Relaxed crystal structures

CaZrSi2O7 (C2), relaxed in PBE:
{"group": "C2", "cell": {"a": 6.902, "b": 8.759, "c": 4.736, "beta": 101.76}, "sites": [["Ca", "2a", 0, 0, 0], ["Zr", "2a", 0, 0.6105, 0], ["Si", "4c", 0.2122, 0.2871, 0.4169], ["O", "2b", 0, 0.2336, 0.5], ["O", "4c", 0.1241, 0.7939, 0.2817], ["O", "4c", 0.1879, 0.4487, 0.2369], ["O", "4c", 0.2366, 0.6487, 0.7916]]}

Li2BeSiO4 (Pc), relaxed in PBE:
{"group": "Pn", "cell": {"a": 6.134, "b": 4.985, "c": 4.746, "beta": 90}, "sites": [["Si", "2a", 0, 0.82, 0], ["Be", "2a", 0.2489, 0.3199, -0.0001], ["Li", "2a", 0.7499, 0.3358, -0.0104], ["Li", "2a", 0.4978, 0.8258, -0.0103], ["O", "2a", 0.969, 0.7996, 0.345], ["O", "2a", 0.2806, 0.3001, 0.3458], ["O", "2a", 0.2158, 0.641, 0.9095], ["O", "2a", 0.031, 0.1379, 0.9099]]}

LiSiBO4 (I-4), relaxed in PBE:
{"group": "I-4", "cell": {"a": 4.44, "c": 6.896}, "sites": [["Si", "2a", 0, 0, 0], ["B", "2c", 0, 0.5, 0.25], ["Li", "2b", 0, 0, 0.5], ["O", "8g", 0.1534, 0.2723, 0.1281]]}

Be2SiO4 (I-42d), relaxed in PBE:
{"group": "I-42d", "cell": {"a": 6.197, "c": 6.066}, "sites": [["Be", "8d", 0.1243, 0.25, 0.125], ["Si", "4b", 0, 0, 0.5], ["O", "16e", 0.2824, 0.4678, 0.1547]]}

Be2SiO4 (I-4), relaxed in PBE:
{"group": "I-4", "cell": {"a": 3.973, "c": 7.773}, "sites": [["Si", "2a", 0, 0, 0], ["Be", "2c", 0, 0.5, 0.25], ["Be", "2b", 0, 0, 0.5], ["O", "8g", 0.2222, 0.2718, 0.1151]]}

Be4Si2O7F2 (Imm2), relaxed in PBE:
{"group": "Imm2", "cell": {"a": 7.994, "b": 9.044, "c": 4.692}, "sites": [["Be", "8e", 0.1838, 0.1754, 0], ["Si", "4d", 0, 0.1744, 0.5081], ["O", "8e", 0.1689, 0.237, 0.6674], ["O", "4d", 0, 0.2029, 0.1633], ["O", "2a", 0, 0, 0.5713], ["F", "4c", 0.2258, 0, 0.0108]]}

SiO2 (P3121), relaxed in PBE:
{"group": "P3_121", "cell": {"a": 5.023, "c": 5.51}, "sites": [["Si", "3a", 0.4768, 0, "1/3"], ["O", "6c", 0.4146, 0.2552, 0.205]]}

Si2O3F2 (Fdd2), relaxed in PBE:
{"group": "Fdd2", "cell": {"a": 18.001, "b": 8.582, "c": 6.142}, "sites": [["Si", "16b", 0.0789, 0.0658, 0.917], ["O", "8a", 0, 0, 0.0048], ["O", "16b", 0.1154, 0.1745, 0.1031], ["F", "16b", 0.0642, 0.1675, 0.7033]]}

LiSiBO4 (Pc), relaxed in PBE:
{"group": "Pn", "cell": {"a": 6.273, "b": 4.697, "c": 4.628, "beta": 90.29}, "sites": [["Si", "2a", 0, 0.8062, 0], ["B", "2a", 0.2498, 0.3051, -0.0002], ["Li", "2a", 0.4992, 0.7946, 0.9923], ["O", "2a", 0.9418, 0.7956, 0.3459], ["O", "2a", 0.2841, 0.2711, 0.3155], ["O", "2a", 0.2107, 0.6088, 0.9329], ["O", "2a", 0.0616, 0.1358, 0.9109]]}

SiBPO6 (P1), relaxed in PBE:
{"group": "P1", "cell": {"a": 4.588, "b": 4.732, "c": 5.167, "alpha": 90.46, "beta": 89.64, "gamma": 118.27}, "sites": [["Si", "1a", 0.47, 0, 0.3333], ["P", "1a", 0.0128, 0.4689, 0.7009], ["B", "1a", 0.5244, 0.5162, 0.027], ["O", "1a", 0.3913, 0.2695, 0.219], ["O", "1a", 0.7637, 0.1571, 0.5598], ["O", "1a", 0.8548, 0.5543, 0.9287], ["O", "1a", 0.2996, 0.4142, 0.7911], ["O", "1a", 0.1363, 0.7457, 0.4985], ["O", "1a", 0.58, 0.8225, 0.1208]]}

NaSiBO4 (I-4), relaxed in PBE:
{"group": "I-4", "cell": {"a": 4.748, "c": 6.881}, "sites": [["Si", "2a", 0, 0, 0], ["B", "2c", 0, 0.5, 0.25], ["Na", "2b", 0, 0, 0.5], ["O", "8g", 0.1126, 0.2658, 0.1307]]}
